Relaxed structures: I4/m Ta4N5(100) on F-43m SiC(100)

2 cells of Ta4N5(100) on 6 of SiC(100), with [001] along [001]; the film is strained by +2.1% and −4.7% in the plane and +1.5% along its normal. The learned potential PET-MAD placed the film on the substrate, for up to three pairs of terminations. DFT then relaxed up to 6 Å on each side of the interface, with the rest of the substrate held and the rest of the film rigid, and the same atoms of each slab alone.

The interface (54 C, 40 N, 54 Si and 32 Ta atoms), relaxed in r2SCAN+rVV10:
180
Lattice="3.0762 3.0762 0 -9.2285 9.2285 0 0 0 48" pbc="T T F"
C -1.539 3.111 7.245
C -4.616 6.187 7.245
C -7.692 9.264 7.245
Si -2.813 3.08 8.404
Si -0.267 3.081 8.402
Si -5.89 6.156 8.404
Si -3.343 6.157 8.402
Si -8.966 9.232 8.404
Si -6.419 9.233 8.402
C -0.004 1.541 9.453
C -3.08 4.617 9.453
C 0.003 4.617 9.453
C -6.156 7.693 9.453
C -3.073 7.693 9.453
C -6.149 10.769 9.453
Si 1.538 1.551 10.551
Si -1.538 4.627 10.551
Si 1.539 4.606 10.553
Si -4.614 7.704 10.551
Si -1.537 7.682 10.553
Si -4.614 10.758 10.553
C -1.54 3.078 11.626
C 1.538 3.078 11.631
C -4.616 6.154 11.626
C -1.538 6.154 11.631
C -7.692 9.23 11.626
C -4.614 9.23 11.631
Si 0 0 12.723
Si -3.076 3.077 12.723
Si -0.002 3.076 12.722
Si -6.152 6.153 12.723
Si -3.078 6.153 12.722
Si -6.154 9.229 12.722
C 0 1.538 13.801
C -3.076 4.614 13.801
C 0 4.614 13.801
C -6.152 7.69 13.801
C -3.076 7.69 13.801
C -6.152 10.767 13.801
Si -1.538 1.538 14.889
Si 1.538 1.538 14.889
Si -4.614 4.614 14.889
Si -1.538 4.614 14.889
Si -7.69 7.69 14.889
Si -4.614 7.69 14.889
C -1.538 3.076 15.976
C 1.538 3.076 15.976
C -4.614 6.152 15.976
C -1.538 6.152 15.976
C -7.69 9.229 15.976
C -4.614 9.229 15.976
Si 0 0 17.064
Si -3.076 3.076 17.064
Si 0 3.076 17.064
Si -6.152 6.152 17.064
Si -3.076 6.152 17.064
Si -6.152 9.229 17.064
C 0 1.538 18.152
C -3.076 4.614 18.152
C 0 4.614 18.152
C -6.152 7.69 18.152
C -3.076 7.69 18.152
C -6.152 10.767 18.152
Si -1.538 1.538 19.239
Si 1.538 1.538 19.239
Si -4.614 4.614 19.239
Si -1.538 4.614 19.239
Si -7.69 7.69 19.239
Si -4.614 7.69 19.239
C -1.538 3.076 20.327
C 1.538 3.076 20.327
C -4.614 6.152 20.327
C -1.538 6.152 20.327
C -7.69 9.229 20.327
C -4.614 9.229 20.327
Si -3.073 3.078 21.449
Si -0.013 3.091 21.437
Si 3.064 3.082 21.403
Si -6.141 6.142 21.396
Si -3.061 6.149 21.433
Si -6.154 9.23 21.385
C -6.137 7.688 22.441
C -0.041 1.533 22.5
C -3.05 4.617 22.548
C -3.052 7.701 22.502
C -6.167 10.762 22.459
C -0.01 4.621 22.564
Si 1.502 1.516 23.531
Si -4.616 7.716 23.542
Si -4.597 10.748 23.487
Si -4.588 4.649 23.626
Si -1.531 4.626 23.712
Si 1.527 4.596 23.667
C -7.679 9.18 24.543
C -4.614 9.253 24.607
C 1.519 2.981 24.693
C -4.622 6.246 24.668
C -1.498 3.032 24.812
C -1.552 6.231 24.752
Si -6.2 9.384 25.648
Si -6.104 11.979 25.595
Si -6.163 6.211 25.684
Si -3.126 6.381 25.837
Si 0.078 2.857 25.94
Si -3.086 3.163 25.888
C -3.123 4.834 26.711
C -6.382 7.746 26.826
N -3.253 7.944 26.8
C 0.193 0.88 26.977
N 2.097 3.657 27.718
Ta 0.336 4.58 28.084
N -5.777 7.796 28.146
Ta -4.276 9.271 28.211
N -1.196 3.127 28.273
Ta -7.363 9.297 28.338
Ta -2.677 4.542 28.536
N -5.638 10.651 28.693
N -1.062 5.958 28.78
Ta 2.296 2.715 29.543
N -3.939 5.835 29.615
N 0.747 1.246 29.679
Ta -2.288 7.253 29.665
N -3.816 8.78 30.162
Ta -0.83 2.724 30.284
N 0.821 4.153 30.253
Ta -5.428 7.328 30.281
N -6.723 8.64 30.857
N -2.114 3.997 30.951
N -1.935 6.907 31.567
N -6.537 11.558 31.582
Ta -3.397 5.289 31.738
Ta -7.969 9.917 31.709
N -4.853 6.758 32.242
N -0.23 2.144 32.275
Ta -3.388 8.368 32.336
Ta 1.235 3.757 32.381
Ta -6.266 8.174 32.949
Ta -1.646 3.551 32.998
N -0.148 5.127 33.131
N -4.762 9.742 33.131
Ta -1.582 6.583 33.653
Ta -6.196 11.198 33.653
N -3.069 4.993 33.832
N -7.684 9.607 33.832
N 1.716 3.275 34.426
N -2.898 7.889 34.426
N -1.192 3.099 35.027
N -5.806 7.714 35.027
Ta 0.398 4.577 35.201
Ta -4.216 9.191 35.201
N -1.058 6.048 35.723
N -5.672 10.662 35.723
Ta -2.63 4.54 35.901
Ta -7.244 9.154 35.901
N 0.573 1.339 36.542
Ta 2.168 2.817 36.484
N -4.041 5.953 36.542
Ta -2.446 7.431 36.484
Ta -0.858 2.768 37.153
Ta -5.473 7.383 37.153
N 0.711 4.277 37.263
N -3.903 8.891 37.263
N -2.227 4.131 37.921
N -6.841 8.746 37.921
N -2.011 6.998 38.558
N -6.625 11.613 38.558
Ta -3.6 5.508 38.663
Ta -8.214 10.122 38.663
Ta 1.075 3.908 39.221
Ta -3.539 8.522 39.221
N -0.382 2.291 39.359
N -4.996 6.905 39.359
Ta -1.81 3.716 39.801
Ta -6.424 8.33 39.801
N -0.217 5.208 40.154
N -4.831 9.822 40.154
Ta -1.617 6.6 40.498
Ta -6.231 11.214 40.498
N -3.141 5.053 40.776
N -7.755 9.668 40.776

The strained slab of I4/m Ta4N5(100) alone (40 N and 32 Ta atoms), relaxed in r2SCAN+rVV10:
72
Lattice="3.0762 3.0762 0 -9.2285 9.2285 0 0 0 26.88" pbc="T T F"
N 1.704 3.302 6.918
N -2.91 7.916 6.918
N -1.229 3.159 7.376
N -5.843 7.774 7.376
Ta 0.417 4.59 7.519
Ta -4.197 9.205 7.519
N -0.978 5.984 8.056
N -5.592 10.599 8.056
Ta -2.506 4.437 8.361
Ta -7.12 9.051 8.361
Ta 2.268 2.739 8.595
Ta -2.346 7.353 8.595
N 0.682 1.248 8.87
N -3.932 5.862 8.87
Ta -0.722 2.653 9.486
N 0.848 4.159 9.488
Ta -5.336 7.267 9.486
N -3.766 8.773 9.488
N -2.085 4.016 10.233
N -6.7 8.63 10.233
N -1.981 6.988 10.811
N -6.596 11.603 10.811
Ta -3.456 5.386 10.971
Ta -8.07 10 10.971
N -0.25 2.183 11.576
N -4.865 6.797 11.576
Ta 1.246 3.762 11.692
Ta -3.368 8.377 11.692
Ta -1.655 3.582 12.233
Ta -6.269 8.197 12.233
N -0.161 5.159 12.383
N -4.775 9.774 12.383
Ta -1.595 6.615 12.905
Ta -6.209 11.23 12.905
N -3.082 5.025 13.083
N -7.697 9.639 13.083
N 1.703 3.307 13.677
N -2.911 7.922 13.677
N -1.205 3.131 14.278
N -5.819 7.746 14.278
Ta 0.385 4.609 14.453
Ta -4.229 9.223 14.453
N -1.071 6.08 14.974
N -5.685 10.694 14.974
Ta -2.643 4.572 15.152
Ta -7.257 9.186 15.152
Ta 2.155 2.849 15.735
Ta -2.459 7.463 15.735
N 0.56 1.371 15.793
N -4.054 5.985 15.793
Ta -0.871 2.8 16.404
Ta -5.486 7.415 16.404
N 0.698 4.309 16.514
N -3.916 8.923 16.514
N -2.24 4.163 17.172
N -6.854 8.778 17.172
N -2.024 7.03 17.81
N -6.638 11.645 17.81
Ta -3.613 5.54 17.915
Ta -8.227 10.155 17.915
Ta 1.062 3.94 18.473
Ta -3.552 8.554 18.473
N -0.395 2.323 18.61
N -5.009 6.937 18.61
Ta -1.823 3.748 19.052
Ta -6.437 8.362 19.052
N -0.23 5.24 19.406
N -4.844 9.854 19.406
Ta -1.63 6.632 19.749
Ta -6.245 11.246 19.749
N -3.154 5.086 20.028
N -7.768 9.7 20.028

The interface (54 C, 40 N, 54 Si and 32 Ta atoms), relaxed in r2SCAN+rVV10:
180
Lattice="3.0762 3.0762 0 -9.2285 9.2285 0 0 0 48" pbc="T T F"
C -1.539 3.111 7.171
C -4.616 6.187 7.171
C -7.692 9.264 7.171
Si -2.813 3.08 8.33
Si -0.267 3.081 8.329
Si -5.89 6.156 8.33
Si -3.343 6.157 8.329
Si -8.966 9.232 8.33
Si -6.419 9.233 8.329
C -0.004 1.541 9.379
C -3.08 4.617 9.379
C 0.003 4.617 9.38
C -6.156 7.693 9.379
C -3.073 7.693 9.38
C -6.149 10.769 9.38
Si 1.538 1.551 10.478
Si -1.538 4.627 10.478
Si 1.539 4.606 10.48
Si -4.614 7.704 10.478
Si -1.537 7.682 10.48
Si -4.614 10.758 10.48
C -1.54 3.078 11.552
C 1.538 3.078 11.558
C -4.616 6.154 11.552
C -1.538 6.154 11.558
C -7.692 9.23 11.552
C -4.614 9.23 11.558
Si 0 0 12.649
Si -3.076 3.077 12.649
Si -0.002 3.076 12.648
Si -6.152 6.153 12.649
Si -3.078 6.153 12.648
Si -6.154 9.229 12.648
C 0 1.538 13.728
C -3.076 4.614 13.728
C 0 4.614 13.728
C -6.152 7.69 13.728
C -3.076 7.69 13.728
C -6.152 10.767 13.728
Si -1.538 1.538 14.815
Si 1.538 1.538 14.815
Si -4.614 4.614 14.815
Si -1.538 4.614 14.815
Si -7.69 7.69 14.815
Si -4.614 7.69 14.815
C -1.538 3.076 15.903
C 1.538 3.076 15.903
C -4.614 6.152 15.903
C -1.538 6.152 15.903
C -7.69 9.229 15.903
C -4.614 9.229 15.903
Si 0 0 16.991
Si -3.076 3.076 16.991
Si 0 3.076 16.991
Si -6.152 6.152 16.991
Si -3.076 6.152 16.991
Si -6.152 9.229 16.991
C 0 1.538 18.078
C -3.076 4.614 18.078
C 0 4.614 18.078
C -6.152 7.69 18.078
C -3.076 7.69 18.078
C -6.152 10.767 18.078
Si -1.538 1.538 19.166
Si 1.538 1.538 19.166
Si -4.614 4.614 19.166
Si -1.538 4.614 19.166
Si -7.69 7.69 19.166
Si -4.614 7.69 19.166
C -1.538 3.076 20.253
C 1.538 3.076 20.253
C -4.614 6.152 20.253
C -1.538 6.152 20.253
C -7.69 9.229 20.253
C -4.614 9.229 20.253
Si 0.012 3.068 21.343
Si 0.002 6.145 21.325
Si -3.079 6.168 21.328
Si -9.217 9.223 21.358
Si -6.162 9.225 21.365
Si -3.091 9.231 21.352
C 0.054 1.53 22.437
C -3.073 4.627 22.363
C 0.011 4.611 22.403
C -3.095 7.701 22.442
C -6.205 7.678 22.465
C -6.143 10.761 22.46
Si -1.502 1.544 23.471
Si -4.566 4.619 23.465
Si -1.559 4.616 23.457
Si -4.672 7.677 23.519
Si -7.645 10.771 23.59
Si -4.665 10.752 23.624
C -1.541 3.09 24.497
C -1.495 6.164 24.501
C 1.589 3.122 24.597
C -4.614 6.128 24.585
C -7.672 9.235 24.737
C -4.703 9.153 24.707
Si -3.024 6.456 25.512
Si -0.021 3.326 25.578
Si 0.053 5.782 25.579
Si -3.084 8.925 25.652
Si -0.045 0.314 25.806
Si -6.208 8.887 25.916
C -0.066 1.948 26.815
C -2.762 5.359 26.925
C -6.288 7.204 26.926
N -6.487 9.752 27.52
N -1.653 5.21 27.783
Ta -3.372 3.679 27.948
Ta -8.174 8.195 27.865
Ta 1.332 1.944 28.449
N -4.803 4.952 28.54
N -0.141 0.253 28.742
Ta -3.195 6.547 28.688
Ta -6.095 6.436 28.87
Ta -1.385 1.693 29.142
N -4.588 7.973 29.247
N 0.034 3.374 29.282
Ta -6.062 9.38 29.83
N -2.886 3.124 29.924
Ta -1.463 4.74 29.902
N -7.476 7.752 29.881
N -2.777 6.101 30.622
N -7.42 10.676 30.561
N -1.084 1.377 31.193
N -5.72 5.991 31.153
Ta 0.566 2.817 31.324
Ta -4.116 7.458 31.34
N -0.901 4.252 31.937
N -5.542 8.889 31.885
Ta -2.501 2.778 32.034
Ta -7.112 7.373 32.042
Ta -2.31 5.655 32.619
Ta -6.929 10.271 32.577
N -3.9 4.16 32.736
N -8.512 8.777 32.729
Ta -0.717 1.001 33.267
Ta -5.331 5.615 33.267
N 0.872 2.486 33.446
N -3.742 7.101 33.446
N -2.033 2.307 34.04
N -6.647 6.921 34.04
N -1.865 5.207 34.641
N -6.479 9.821 34.641
Ta -3.351 3.608 34.815
Ta -7.965 8.223 34.815
N -0.169 0.453 35.342
N -4.784 5.067 35.342
Ta 1.337 2.011 35.505
Ta -3.277 6.625 35.505
Ta -1.569 1.839 36.091
N -0.088 3.437 36.087
Ta -6.183 6.453 36.091
N -4.702 8.051 36.087
Ta -1.493 4.835 36.736
Ta -6.108 9.45 36.736
N -2.98 3.248 36.894
N -7.594 7.862 36.894
N -2.846 6.184 37.54
N -7.46 10.799 37.54
N -1.189 1.457 38.236
Ta 0.384 2.96 38.213
N -5.803 6.071 38.236
Ta -4.231 7.574 38.213
N -1.023 4.364 38.855
N -5.637 8.978 38.855
Ta -2.624 2.888 39.206
Ta -7.239 7.502 39.206
Ta -2.443 5.783 39.399
Ta -7.057 10.397 39.399
N -3.964 4.237 39.819
N -8.579 8.851 39.819
Ta -0.765 1.028 40.16
Ta -5.379 5.642 40.16
N 0.864 2.48 40.291
N -3.75 7.094 40.291
N -2.035 2.301 40.861
N -6.65 6.915 40.861

The strained slab of I4/m Ta4N5(100) alone (40 N and 32 Ta atoms), relaxed in r2SCAN+rVV10:
72
Lattice="3.0762 3.0762 0 -9.2285 9.2285 0 0 0 26.88" pbc="T T F"
N -1.774 5.127 6.827
N -6.388 9.741 6.827
Ta -3.327 3.601 7.168
Ta -7.941 8.216 7.168
N -0.111 0.387 7.489
N -4.725 5.001 7.489
Ta 1.508 1.845 7.861
Ta -3.106 6.459 7.861
Ta -1.402 1.68 8.43
N 0.066 3.287 8.37
Ta -6.017 6.295 8.43
N -4.548 7.901 8.37
Ta -1.359 4.71 8.991
Ta -5.973 9.325 8.991
N -2.914 3.19 9.098
N -7.529 7.804 9.098
N -2.716 6.068 9.777
N -7.331 10.683 9.777
N -1.039 1.313 10.378
N -5.653 5.928 10.378
Ta 0.54 2.81 10.489
Ta -4.074 7.424 10.489
N -0.874 4.227 11.086
N -5.488 8.841 11.086
Ta -2.485 2.761 11.177
Ta -7.099 7.375 11.178
Ta -2.267 5.616 11.772
Ta -6.881 10.231 11.772
N -3.866 4.139 11.914
N -8.48 8.753 11.914
Ta -0.693 0.978 12.431
Ta -5.307 5.592 12.431
N 0.896 2.463 12.609
N -3.719 7.078 12.609
N -2.009 2.284 13.203
N -6.623 6.898 13.203
N -1.841 5.184 13.804
N -6.456 9.798 13.804
Ta -3.327 3.585 13.979
Ta -7.941 8.2 13.979
N -0.146 0.43 14.505
N -4.76 5.044 14.505
Ta 1.361 1.988 14.668
Ta -3.253 6.602 14.668
Ta -1.545 1.816 15.254
N -0.064 3.414 15.25
Ta -6.159 6.43 15.254
N -4.678 8.028 15.25
Ta -1.47 4.812 15.9
Ta -6.084 9.427 15.9
N -2.957 3.224 16.057
N -7.571 7.839 16.057
N -2.822 6.161 16.703
N -7.436 10.775 16.703
N -1.165 1.434 17.4
Ta 0.407 2.937 17.376
N -5.779 6.048 17.4
Ta -4.207 7.551 17.376
N -1 4.341 18.018
N -5.614 8.955 18.018
Ta -2.601 2.865 18.369
Ta -7.215 7.479 18.369
Ta -2.42 5.76 18.562
Ta -7.034 10.374 18.562
N -3.941 4.214 18.983
N -8.555 8.829 18.983
Ta -0.741 1.005 19.323
Ta -5.355 5.619 19.323
N 0.888 2.457 19.454
N -3.727 7.071 19.454
N -2.012 2.278 20.025
N -6.626 6.892 20.025

The interface (54 C, 40 N, 54 Si and 32 Ta atoms), relaxed in r2SCAN+rVV10:
180
Lattice="3.0762 3.0762 0 -9.2285 9.2285 0 0 0 48" pbc="T T F"
Si 1.528 1.548 6.958
Si -1.548 4.625 6.958
Si -4.624 7.701 6.958
C 1.538 2.413 8.601
C -1.538 3.746 8.598
C -1.538 5.489 8.601
C -4.614 6.822 8.598
C -4.614 8.565 8.601
C -7.69 9.898 8.598
Si 0 0.004 9.538
Si -3.076 3.081 9.538
Si -0.001 3.078 9.538
Si -6.152 6.157 9.538
Si -3.078 6.155 9.538
Si -6.154 9.231 9.538
C -0.082 1.541 10.644
C -3.158 4.617 10.644
C 0.082 4.617 10.642
C -6.234 7.693 10.644
C -2.994 7.693 10.642
C -6.071 10.769 10.642
Si 1.538 1.54 11.705
Si -1.539 4.617 11.705
Si -4.615 7.693 11.705
Si -1.538 1.54 11.775
Si -4.615 4.616 11.775
Si -7.691 7.692 11.775
C -1.538 3.093 12.824
C 1.538 3.063 12.825
C -1.538 6.139 12.825
C -4.615 6.169 12.824
C -7.691 9.245 12.824
C -4.615 9.216 12.825
Si 0 0 13.91
Si -3.076 3.076 13.91
Si 0 3.076 13.91
Si -6.152 6.152 13.91
Si -3.076 6.152 13.91
Si -6.152 9.229 13.91
C 0 1.538 14.998
C -3.076 4.614 14.998
C 0 4.614 14.998
C -6.152 7.69 14.998
C -3.076 7.69 14.998
C -6.152 10.767 14.998
Si -1.538 1.538 16.085
Si 1.538 1.538 16.085
Si -4.614 4.614 16.085
Si -1.538 4.614 16.085
Si -7.69 7.69 16.085
Si -4.614 7.69 16.085
C -1.538 3.076 17.173
C 1.538 3.076 17.173
C -4.614 6.152 17.173
C -1.538 6.152 17.173
C -7.69 9.229 17.173
C -4.614 9.229 17.173
Si 0 0 18.261
Si -3.076 3.076 18.261
Si 0 3.076 18.261
Si -6.152 6.152 18.261
Si -3.076 6.152 18.261
Si -6.152 9.229 18.261
C 0 1.538 19.348
C -3.076 4.614 19.348
C 0 4.614 19.348
C -6.152 7.69 19.348
C -3.076 7.69 19.348
C -6.152 10.767 19.348
Si -1.538 1.538 20.436
Si 1.538 1.538 20.436
Si -4.614 4.614 20.436
Si -1.538 4.614 20.436
Si -7.69 7.69 20.436
Si -4.614 7.69 20.436
C 1.554 3.04 21.517
C -1.537 3.056 21.457
C -4.625 6.189 21.532
C -1.549 6.177 21.471
C -7.677 9.217 21.583
C -4.616 9.236 21.596
Si -0.02 2.992 22.528
Si -3.076 3.08 22.481
Si -3.064 6.243 22.567
Si -6.128 6.189 22.699
Si -6.161 12.268 22.665
Si -6.149 9.226 22.756
C -0.029 4.55 23.441
C -3.039 4.67 23.475
C -0.113 1.511 23.732
C -2.978 7.731 23.797
C -6.095 7.662 23.913
C -6.207 10.8 23.87
Si -1.521 4.598 24.484
Si 1.305 4.564 24.703
Si -4.378 4.655 24.735
Si 1.35 1.629 24.917
Si -4.626 10.768 25.012
Si -4.42 7.653 25.053
C -2.256 3.086 25.56
C -0.774 6.094 25.568
C 0.825 3.22 25.922
C -3.917 6.002 25.948
C -7.773 9.343 25.988
C -4.573 9.206 26.212
Si -0.844 3.274 26.713
Si -2.094 5.864 26.774
Si -6.223 9.267 26.935
N -2.349 7.207 27.886
Ta 0.741 0.801 27.952
N -6.808 11.584 28.009
Ta -4.139 5.729 28.123
N -0.699 2.245 28.221
N -5.391 7.168 28.485
Ta 0.899 3.843 28.64
Ta -3.744 8.658 28.719
Ta -1.836 3.937 29.05
N -0.392 5.489 29.327
Ta -6.571 8.391 29.487
N -5.118 10.029 29.488
N -3.359 5.208 30.036
Ta -1.95 6.847 30.006
N -8.079 9.812 30.03
Ta -6.599 11.398 30.087
N 1.303 3.542 30.659
N -3.285 8.162 30.735
N -1.568 3.445 31.249
Ta 0.065 4.927 31.406
N -6.174 7.952 31.417
Ta -4.613 9.473 31.48
N -1.389 6.305 32.052
N -6.027 10.884 32.137
Ta -2.971 4.805 32.189
Ta -7.64 9.43 32.186
Ta 1.793 3.096 32.708
Ta -2.792 7.693 32.737
N 0.215 1.6 32.879
N -4.381 6.209 32.875
Ta -1.211 3.048 33.41
Ta -5.825 7.662 33.41
N 0.378 4.534 33.588
N -4.236 9.148 33.588
N -2.527 4.354 34.182
N -7.141 8.968 34.182
N 2.255 2.64 34.783
N -2.359 7.254 34.783
Ta 0.77 1.041 34.958
Ta -3.845 5.655 34.958
N -0.664 2.5 35.484
N -5.278 7.114 35.484
Ta 0.843 4.058 35.647
Ta -3.771 8.672 35.647
Ta -2.063 3.886 36.233
N -0.582 5.484 36.23
Ta -6.677 8.5 36.233
N -5.196 10.098 36.23
Ta -1.988 6.882 36.879
Ta -6.602 11.496 36.879
N -3.474 5.295 37.036
N -8.088 9.909 37.036
N 1.274 3.617 37.682
N -3.34 8.231 37.682
N -1.683 3.504 38.379
Ta -0.11 5.007 38.355
N -6.297 8.118 38.379
Ta -4.725 9.621 38.355
N -1.517 6.411 38.997
N -6.131 11.025 38.997
Ta -3.118 4.935 39.348
Ta -7.733 9.549 39.348
Ta 1.677 3.216 39.541
Ta -2.937 7.83 39.541
N 0.156 1.67 39.962
N -4.458 6.284 39.962
Ta -1.259 3.075 40.302
Ta -5.873 7.69 40.302
N 0.37 4.527 40.433
N -4.244 9.141 40.433
N -2.529 4.348 41.004
N -7.144 8.962 41.004
